Relaxed surfaces of Y4BCl5 (C2/m)

Miller indices refer to the conventional cell with roughly a = 17.2 Å, b = 3.8 Å, c = 7.9 Å, beta = 103.4°. A slab's termination, or an adsorbate's site, needn't be the most stable one. Unless it was free, the lattice is the bulk crystal's, which may come from another functional.

A (100) slab (2 B, 10 Cl and 8 Y atoms), relaxed in r2SCAN+rVV10:
20
Lattice="3.8016 0 0 0 7.719 0 0 0 29.1416" pbc="T T F"
Cl 0 3.712 7.631
Cl 0 7.517 7.635
Y 1.901 5.615 8.044
Cl 1.901 1.756 10.453
Y 0 3.904 10.466
B 1.901 5.609 10.466
Y 0 7.318 10.479
Y 1.901 5.643 12.941
Cl 0 7.56 13.249
Cl 0 3.636 13.284
Cl 1.901 1.56 15.892
Cl 1.901 5.484 15.858
Y 0 3.477 16.201
Y 1.901 1.803 18.662
B 0 3.511 18.676
Y 1.901 5.216 18.676
Cl 0 7.365 18.689
Y 0 3.505 21.098
Cl 1.901 1.603 21.507
Cl 1.901 5.409 21.51

A (001) slab (4 B, 20 Cl and 16 Y atoms), relaxed in r2SCAN+rVV10:
40
Lattice="7.6033 0 0 1.9008 8.4728 0 0 0 30.2536" pbc="T T F"
Cl 7.603 0.944 7.795
Cl 1.878 4.151 8.823
Cl 5.725 4.157 8.826
Y 1.805 1.515 9.733
Y 5.798 1.516 9.733
Cl 3.78 7.171 10.191
Cl 7.626 7.172 10.194
Y 3.799 4.298 10.725
Y 7.607 4.328 10.787
B 3.802 1.912 11.341
B 7.603 1.929 11.418
Y 5.702 8.01 12.001
Y 1.902 8.009 12.071
Cl 1.923 5.138 12.619
Cl 5.68 5.14 12.61
Y 1.914 2.333 13.043
Y 5.689 2.334 13.042
Cl 3.826 8.189 13.972
Cl 7.579 8.189 13.969
Cl 3.802 2.876 15.13
Cl 7.602 2.879 15.123
Cl 1.877 6.039 16.282
Cl 5.726 6.04 16.285
Y 1.887 3.423 17.21
Y 5.716 3.422 17.211
Cl 1.878 0.618 17.635
Cl 5.725 0.615 17.643
Y 3.801 6.219 18.182
Y 7.604 6.218 18.253
B 3.802 3.826 18.836
B 7.603 3.843 18.913
Y 3.798 1.428 19.467
Y 7.606 1.457 19.529
Cl 1.923 7.057 20.062
Cl 5.68 7.056 20.06
Y 1.996 4.24 20.521
Y 5.607 4.24 20.521
Cl 1.923 1.605 21.431
Cl 5.679 1.598 21.428
Cl 3.802 4.811 22.458

A (11-2) slab (4 B, 20 Cl and 16 Y atoms), relaxed in r2SCAN+rVV10:
40
Lattice="8.6834 0 0 3.5363 10.2414 0 0 0 23.7418" pbc="T T F"
Cl 5.061 6.961 7.248
Cl 8.719 8.711 7.342
Cl 3.528 1.639 7.721
Cl 6.96 3.47 7.684
Cl 10.431 5.188 7.772
Y 6.388 0.858 7.873
Y 11.342 7.904 7.855
Y 5.807 9.416 7.895
B 12.168 10.176 7.899
Y 9.512 2.467 8.099
Y 8.711 0.172 10.38
Y 7.182 3.365 10.47
Cl 4.389 4.21 10.514
Cl 7.764 6.026 10.467
Cl 11.282 7.661 10.513
Cl 6.124 9.265 10.54
Cl 5.946 0.849 10.553
Y 3.157 1.712 10.566
B 9.525 2.569 10.553
Y 10.321 4.941 10.621
Y 9.543 2.664 13.121
Cl 6.791 3.395 13.228
B 10.338 5.036 13.189
Y 8.023 5.893 13.176
Cl 5.234 6.756 13.189
Cl 8.592 8.581 13.202
Cl 12.118 10.185 13.229
Cl 3.416 1.579 13.275
Y 3.998 4.24 13.272
Y 11.152 7.432 13.361
Y 10.351 5.138 15.642
B 11.231 7.67 15.843
Y 8.909 8.431 15.847
Y 4.792 6.747 15.868
Y 12.058 9.943 15.886
Cl 9.433 2.417 15.97
Cl 7.652 5.966 16.02
Cl 4.22 4.135 16.057
Cl 5.998 9.136 16.4
Cl 6.119 0.644 16.494

A (20-1) slab (6 B, 30 Cl and 24 Y atoms), relaxed in r2SCAN+rVV10:
60
Lattice="7.6033 0 0 1.9008 9.9429 0 0 0 34.4787" pbc="T T F"
Cl 3.803 2.035 7.739
Cl 3.827 8.583 7.737
Cl 7.578 8.579 7.738
Y 1.997 0.928 9.446
Y 5.607 0.926 9.446
Y 1.903 7.911 9.517
Y 5.7 7.859 9.572
B 0.002 0.008 10.825
Cl 1.923 3.385 10.775
Cl 5.681 3.388 10.773
Cl 3.775 6.537 10.942
Cl 7.629 6.533 10.935
B 5.701 9.908 10.891
Y 3.803 2.057 12.238
Y 7.602 2.079 12.171
Y 3.791 8.996 12.298
Y 7.614 8.995 12.296
Cl 3.802 4.384 14.011
Cl 7.603 4.38 14.013
Cl 1.878 1.238 14.071
Cl 5.726 1.237 14.071
Cl 1.901 7.782 14.071
Cl 5.702 7.784 14.069
Y 3.803 6.559 15.845
Y 7.601 6.561 15.843
Y 1.904 3.535 15.861
Y 5.7 3.534 15.862
B 1.896 5.586 17.239
B 5.707 5.585 17.24
Cl 3.802 8.981 17.215
Cl 7.603 8.977 17.216
Cl 3.801 2.189 17.263
Cl 7.604 2.194 17.263
Y 3.8 4.611 18.634
Y 7.605 4.609 18.636
Y 1.904 7.637 18.617
Y 5.7 7.636 18.618
Cl 1.901 3.386 20.41
Cl 5.702 3.388 20.407
Cl 5.726 9.932 20.408
Cl 9.481 9.934 20.407
Cl 3.801 6.786 20.468
Cl 7.604 6.79 20.466
Y 3.812 2.174 22.181
Y 7.592 2.175 22.183
Y 3.8 9.114 22.241
Y 7.604 9.092 22.308
Cl 3.828 4.633 23.537
Cl 7.577 4.637 23.543
B 1.902 1.262 23.588
B 5.701 1.22 23.654
Cl 1.923 7.782 23.706
Cl 5.68 7.786 23.704
Y 1.903 3.311 24.907
Y 0.096 0.301 25.033
Y 3.705 0.299 25.033
Y 5.7 3.26 24.962
Cl 3.776 2.587 26.742
Cl 7.629 2.592 26.74
Cl 3.8 9.135 26.74

A (31-2) slab (5 B, 25 Cl and 20 Y atoms), relaxed in r2SCAN+rVV10:
50
Lattice="10.213 0 0 -4.3762 9.1282 0 0 0 27.3822" pbc="T T F"
Cl 6.234 5.81 7.14
Cl 3.515 0.88 7.542
Y -2.582 7.946 7.834
Cl 2.87 4.668 8.535
Y 4.399 7.072 8.635
B 5.729 9.099 8.66
Y 1.394 2.194 8.811
Cl 2.076 8.42 9.063
Cl -0.837 3.758 9.307
Y 8.238 1.323 9.406
Cl 5.831 2.718 10.185
Cl -1.515 7.228 10.168
Y 4.074 0.555 10.298
Y -3.65 8.881 11.011
B 2.137 1.846 11.114
Cl 5.027 6.395 11.124
Y 3.498 3.965 11.255
Y 0.138 3.12 11.865
Cl 1.343 5.56 11.963
Cl 8.594 0.939 12.066
Cl 7.961 4.513 12.788
Cl 0.655 9.039 12.765
Y 6.228 2.348 12.948
Y 2.863 1.495 13.523
B 4.245 3.619 13.691
Cl -3.049 8.183 13.691
Y 5.627 5.742 13.859
Y 2.263 4.889 14.434
Cl 0.529 2.724 14.594
Cl 3.46 7.327 14.617
Cl -0.104 6.298 15.316
Cl 7.148 1.677 15.42
Y -1.86 4.117 15.517
Y 4.993 3.272 16.128
Cl 3.463 0.842 16.258
B 6.353 5.391 16.268
Y -2.448 7.484 16.371
Y 4.417 6.682 17.084
Cl 10.006 0.009 17.214
Cl 2.66 4.519 17.197
Y 0.253 5.914 17.976
Cl -0.886 3.479 18.075
Cl 2.039 7.945 18.32
Y 7.097 5.043 18.572
Y 4.092 0.165 18.747
B -1.615 7.266 18.723
Cl 5.621 2.569 18.847
Y -3.517 8.419 19.548
Cl 4.976 6.357 19.84
Cl 2.256 1.427 20.242

A (51-2) slab (5 B, 25 Cl and 20 Y atoms), relaxed in r2SCAN+rVV10:
50
Lattice="10.123 0 0 -2.8525 10.4526 0 0 0 27.5079" pbc="T T F"
Cl -1.409 5.465 7.212
Cl 0.642 0.179 7.619
Y -1.831 7.972 7.924
Cl 7.833 2.296 9.272
Y 7.13 5.062 9.336
B 6.509 7.419 9.369
Y 5.897 10.015 9.511
Cl 0.045 8.451 9.771
Cl 1.435 3.223 9.917
Y 1.88 0.548 10.111
Cl 4.816 4.286 10.485
Y 4.548 6.986 10.731
Cl 3.504 9.464 10.733
Y 7.839 8.019 11.395
B 10.1 0.025 11.498
Cl 8.668 5.228 11.498
Y -0.664 2.467 11.638
Cl 3.65 0.969 12.123
Cl 2.162 6.235 12.145
Y 2.688 3.508 12.352
Y 5.254 9.917 12.875
Cl 7.131 1.996 13.097
Cl 5.788 7.178 13.134
Y 1.324 0.499 13.606
B 0.714 2.96 13.754
Cl -0.712 8.186 13.754
Y 0.104 5.421 13.902
Cl 4.42 3.925 14.411
Cl 2.91 9.195 14.374
Y 3.444 6.455 14.633
Y 8.863 2.412 15.156
Cl 7.9 4.951 15.385
Cl 6.536 10.138 15.362
Y 2.091 3.453 15.87
Cl 2.883 0.692 16.01
B 1.451 5.895 16.01
Y 0.859 8.354 16.113
Cl 5.194 6.909 16.775
Y 4.15 9.387 16.777
Cl 6.735 1.634 17.023
Y -0.452 5.372 17.397
Cl -0.007 2.697 17.591
Cl -1.47 7.922 17.737
Y 2.801 6.358 17.996
B 2.189 8.954 18.139
Y 4.42 0.858 18.172
Cl 3.718 3.624 18.236
Y 0.406 8.4 19.584
Cl 0.786 5.741 19.889
Cl 2.837 0.456 20.295

A (40-1) slab (3 B, 15 Cl and 12 Y atoms), relaxed in r2SCAN+rVV10 with the first 17 atoms held:
30
Lattice="3.8016 0 0 1.9008 15.6557 0 0 0 30.2585" pbc="T T F"
Y 1.901 5.117 11.967
Cl 1.901 9.688 12.432
Y 1.901 14.335 13.042
Cl 3.802 3.287 13.106
Y 3.802 7.894 13.17
Cl 3.802 12.541 13.78
Y 1.901 1.456 14.246
Cl 1.901 6.371 14.516
B 0 0 15.129
Cl 3.802 9.285 15.743
Y 3.802 14.2 16.013
Cl 1.901 3.115 16.479
Y 1.901 7.761 17.088
Y 3.802 1.321 17.217
Cl 1.901 12.369 17.152
Cl 3.802 5.968 17.826
Y 3.802 10.538 18.292
Cl 1.901 6.768 7.672
Y 3.802 5.322 9.007
Cl 1.901 3.478 9.646
Y 1.901 7.963 10.251
B 3.802 6.586 11.075
Cl 1.901 0.092 11.706
Cl 3.802 15.548 18.533
B 1.901 9.102 19.178
Y 3.802 7.546 20.139
Cl 3.802 12.204 20.581
Cl 1.901 5.928 21.157
Y 1.901 10.378 21.246
Cl 3.802 9.029 22.61

A (110) slab (3 B, 15 Cl and 12 Y atoms), relaxed in r2SCAN+rVV10:
30
Lattice="7.719 0 0 -2.1058 8.4242 0 0 0 27.6662" pbc="T T F"
Cl 4.192 5.816 7.323
Y 3.796 8.099 8.602
Cl 6.138 2.415 8.686
Y 5.571 5.299 9.568
Cl 1.734 7.62 10.158
B 5.454 7.661 10.183
Y -0.045 1.581 10.836
Cl 3.679 4.416 11.224
Cl -0.106 4.468 11.227
Y -0.451 7.185 12.015
Y 3.875 7.127 12.06
Cl 1.956 1.451 12.606
Cl 5.7 1.471 12.684
Y 5.594 4.322 13.228
Cl 1.754 6.709 13.833
B 5.613 6.709 13.833
Y 0.02 0.671 14.438
Cl -0.086 3.522 14.983
Cl 3.658 3.542 15.06
Y -0.368 6.29 15.607
Y 3.958 6.232 15.651
Cl 5.719 0.525 16.439
Cl 1.935 0.577 16.442
Y 5.658 3.412 16.83
Cl 1.774 5.798 17.508
B 5.772 5.756 17.483
Y 5.655 8.118 18.098
Cl -0.525 2.578 18.981
Y -0.289 5.318 19.064
Cl -0.685 7.602 20.343

A (312) slab (5 B, 25 Cl and 20 Y atoms), relaxed in r2SCAN+rVV10:
50
Lattice="10.213 0 0 -2.6537 10.5048 0 0 0 27.41" pbc="T T F"
Cl 5.156 1.645 7.117
Cl 3.238 6.485 7.589
Y 4.209 3.977 7.903
Y 6.668 2.033 9.299
Cl 4.688 9.751 9.265
B 6.006 4.388 9.379
Y 5.253 6.933 9.504
Cl 2.346 3.471 9.74
Cl 0.964 8.687 9.849
Y 1.961 6.173 10.047
Cl 9.073 2.579 10.224
Y 7.938 4.913 10.758
Cl 7.606 7.661 10.771
Cl 5.194 1.395 11.441
Y 4.559 4.239 11.391
B 3.843 6.669 11.489
Y 3.144 9.102 11.586
Cl 1.505 0.427 12.09
Cl 0.168 5.622 12.097
Y -0.236 8.377 12.291
Y 5.806 7.142 12.915
Cl 5.442 9.901 13.036
Cl 6.748 4.58 13.134
Y 2.431 6.431 13.599
Cl 3.049 3.609 13.705
B 1.722 8.861 13.705
Y 3.667 0.787 13.811
Cl -0.649 2.638 14.276
Cl 8.216 7.822 14.374
Y 0.293 0.076 14.495
Y 3.681 9.346 15.119
Cl 5.931 1.597 15.313
Cl 4.594 6.792 15.32
Y 0.301 8.621 15.824
B 2.255 0.549 15.921
Y 1.54 2.98 16.019
Cl 0.904 5.824 15.969
Cl 6.052 10.062 16.639
Y 8.374 2.305 16.652
Cl 7.238 4.639 17.186
Y 4.138 1.045 17.363
Cl 2.481 9.036 17.561
Cl 3.753 3.747 17.67
Y 0.845 0.286 17.906
B 0.093 2.83 18.031
Y -0.569 5.186 18.111
Cl -1.243 7.972 18.145
Y 1.89 3.242 19.507
Cl 2.86 0.733 19.821
Cl 0.943 5.573 20.293

A (310) slab (4 B, 20 Cl and 16 Y atoms), relaxed in r2SCAN+rVV10:
40
Lattice="7.719 0 0 -2.1058 9.9936 0 0 0 30.9628" pbc="T T F"
Cl 4.299 5.12 7.538
Y 5.635 3.873 9.504
Y 3.774 6.711 9.606
Cl 3.762 2.339 10.63
Cl -0.114 2.475 10.677
Cl 3.969 9.164 10.683
Cl 1.72 5.689 10.864
B 5.443 5.752 10.932
Y 3.874 4.545 12.45
Y 5.55 7.678 12.398
Y 5.667 1.519 12.461
Y -0.453 4.617 12.481
Cl 3.728 0.12 13.773
Cl 7.65 0.156 13.845
Cl 1.76 3.5 13.94
B 5.618 3.476 13.952
Cl -0.165 6.907 13.99
Cl 3.558 6.863 14.038
Y 5.609 5.503 15.385
Y 3.899 2.344 15.475
Y -0.392 2.459 15.487
Y 3.511 9.293 15.578
Cl 5.562 7.933 16.924
Cl 1.747 1.302 17.022
B 5.608 1.326 17.011
Cl 1.567 7.889 16.972
Cl 3.577 4.647 17.118
Cl -0.221 4.683 17.19
Y 3.961 0.185 18.482
Y 7.352 0.257 18.513
Y 5.559 3.284 18.502
Y 3.571 7.117 18.564
B 3.678 9.044 20.031
Cl -0.319 9.107 20.099
Cl 3.621 2.327 20.285
Cl -0.255 2.463 20.333
Cl 5.152 5.632 20.28
Y 5.347 8.084 21.357
Y 5.591 0.929 21.458
Cl 4.821 9.676 23.425

A (510) slab (5 B, 25 Cl and 20 Y atoms), relaxed in r2SCAN+rVV10:
50
Lattice="7.719 0 0 -2.1058 12.5571 0 0 0 31.9343" pbc="T T F"
Cl 4.269 4.186 7.688
Y 5.603 2.501 9.288
Cl 3.769 0.703 10.024
Cl 7.545 0.808 10.08
Y 3.742 5.221 10.085
Cl 1.699 3.886 11.029
B 5.42 3.971 11.136
Cl 3.887 7.314 11.748
Y 3.552 12.071 11.65
Y 3.857 2.433 12.329
Y 7.246 2.52 12.354
Cl 1.64 10.353 12.535
Cl 5.486 10.417 12.601
Y 5.505 5.488 13.037
B 5.606 1.034 13.518
Cl 1.734 1.052 13.507
Y 3.548 9.135 14.065
Cl 3.537 4.278 14.441
Cl -0.184 4.361 14.378
Y 1.789 12.13 14.726
Y 5.214 12.198 14.77
Cl 1.608 7.474 15.008
Cl 5.552 7.499 15.068
Y 5.606 2.651 15.398
Cl -0.352 10.728 15.967
B 3.507 10.728 15.967
Y 3.514 6.247 16.537
Cl -0.207 1.424 16.926
Cl 3.569 1.399 16.866
Y 1.801 9.257 17.165
Y 5.225 9.326 17.208
Cl 5.584 4.62 17.493
Cl 1.585 4.537 17.556
Y 3.466 12.32 17.87
Cl -0.332 7.846 18.427
B 3.515 7.864 18.417
Y 3.615 3.41 18.897
Cl 1.529 11.038 19.333
Cl 5.375 11.102 19.4
Y 1.874 6.378 19.58
Y 5.264 6.465 19.605
Cl 5.233 1.584 20.186
Y 3.462 9.384 20.284
B 3.7 4.927 20.799
Cl -0.298 5.012 20.905
Y 5.379 3.677 21.849
Cl 1.575 8.09 21.854
Cl 5.352 8.195 21.911
Y 3.517 6.397 22.647
Cl 4.852 4.712 24.246

A (510) slab (8 B, 40 Cl and 32 Y atoms), relaxed in r2SCAN+rVV10:
80
Lattice="7.719 0 0 -2.1058 12.5571 0 0 0 39.3882" pbc="T T F"
Cl 4.244 4.162 7.687
Y 5.595 2.492 9.288
Cl 3.754 0.706 10.03
Cl 7.545 0.806 10.078
Y 3.741 5.22 10.081
Cl 1.7 3.9 11.047
B 5.42 3.972 11.125
Y 3.543 12.074 11.641
Cl 3.887 7.304 11.758
Y 3.861 2.437 12.336
Y 7.249 2.514 12.347
Cl 1.634 10.356 12.544
Cl 5.468 10.402 12.588
Y 5.521 5.477 13.029
Cl 1.739 1.045 13.496
B 5.607 1.029 13.52
Y 3.535 9.133 14.067
Cl -0.17 4.359 14.383
Cl 3.548 4.29 14.454
Y 1.79 12.137 14.734
Y 5.224 12.192 14.746
Cl 1.598 7.481 15.043
Cl 5.52 7.467 15.088
Y 5.619 2.653 15.392
Cl -0.353 10.705 15.96
B 3.51 10.723 15.955
Y 3.485 6.249 16.577
Cl -0.16 1.429 16.858
Cl 3.616 1.422 16.881
Y 1.813 9.285 17.179
Y 5.211 9.304 17.222
Cl 1.578 4.595 17.59
Cl 5.477 4.58 17.573
Y 3.532 12.34 17.838
Cl -0.347 7.842 18.443
B 3.509 7.846 18.457
Y 3.481 3.344 19.078
Cl 1.525 11.126 19.337
Cl 5.46 11.109 19.315
Y 1.806 6.401 19.679
Y 5.209 6.423 19.709
Cl 1.555 1.715 20.074
Cl 5.489 1.697 20.051
Y 3.534 9.48 20.31
Cl -0.357 4.981 20.945
B 3.505 4.977 20.931
Y 3.482 0.483 21.55
Cl 1.538 8.243 21.816
Cl 5.436 8.228 21.798
Y 1.804 3.52 22.166
Y 5.201 3.538 22.209
Cl -0.544 11.394 22.531
Cl 3.399 11.401 22.507
Y 3.529 6.575 22.811
Cl -0.351 2.118 23.429
B 3.505 2.1 23.434
Y 1.396 10.17 23.996
Cl 5.416 5.342 24.345
Cl 1.494 5.356 24.301
Y 1.79 0.631 24.642
Y 5.224 0.686 24.655
Cl 3.467 8.533 24.934
Cl -0.534 8.464 25.005
Y 3.48 3.69 25.322
B 1.407 11.794 25.868
Cl 5.275 11.779 25.892
Y 1.494 7.346 26.359
Cl 1.546 2.421 26.8
Cl 5.38 2.468 26.844
Y -0.234 10.309 27.042
Y 3.153 10.387 27.052
Cl 3.128 5.519 27.63
Y 3.472 0.749 27.747
B 1.595 8.851 28.263
Cl 5.315 8.923 28.342
Y 3.273 7.603 29.307
Cl -0.531 12.017 29.31
Cl 3.261 12.118 29.358
Y 1.419 10.331 30.1
Cl 2.77 8.661 31.701
